Relaxed point defects in Y4ZrN5 (I4/m)

Each is one defect in a periodic cell, named by the atoms that it adds and removes. Nearby atoms may have rearranged, and its site needn't be the most stable one. Unless it was free, the lattice is the bulk crystal's, which may come from another functional.

One interstitial He atom (HeN25Y20Zr5), relaxed in LDA with the lattice free:
51
Lattice="0.0002 7.5224 -4.7532 7.5245 -0.0006 -4.7544 -3.762 -3.7625 -7.1317" pbc="T T T"
N 3.761 3.762 -14.256
Y 1.509 2.999 -14.247
N 3.045 -1.603 -11.861
N 0.001 0.005 -11.865
Y 2.253 0.755 -11.864
N 4.489 1.609 -11.861
Y -0.751 2.256 -11.872
N 1.6 3.04 -11.871
Zr -3.75 3.757 -11.872
Zr 3.75 3.769 -11.866
N 0.726 -2.166 -9.504
Y 2.98 -1.551 -9.527
N -2.163 -0.719 -9.489
N 5.429 -0.732 -9.522
Zr 0.003 0.014 -9.508
N 2.1 0.731 -9.516
Y -3.008 1.511 -9.491
Y 4.55 1.552 -9.522
N -0.721 2.162 -9.497
Y 1.51 3.009 -9.494
N 3.768 3.756 -9.503
Y -1.504 4.517 -9.495
Y 6.026 4.517 -9.485
N 0.726 5.358 -9.495
Y 3.013 6.012 -9.496
N 5.367 6.797 -9.501
He 3.769 0.003 -8.3
N -1.594 -3.042 -7.121
Y 0.756 -2.256 -7.116
N 3.037 -1.666 -7.089
Y -2.246 -0.755 -7.113
Y 5.319 -0.786 -7.085
N 0.008 0.007 -7.101
Y 2.212 0.788 -7.086
N 4.496 1.671 -7.087
Y -0.752 2.262 -7.121
Y 6.773 2.254 -7.112
N 1.593 3.039 -7.108
Zr 3.774 3.76 -7.103
N -1.583 4.491 -7.112
N 5.932 4.488 -7.107
Y 0.767 5.269 -7.115
N 3.049 5.923 -7.12
Zr -0.002 -0.009 -4.747
N 2.159 0.724 -4.744
Y 4.513 1.51 -4.748
N -0.726 2.173 -4.739
Y 1.508 3.02 -4.73
N 0.724 5.363 -4.735
Y 2.254 0.758 -2.361
N 0.003 -0.004 -2.347
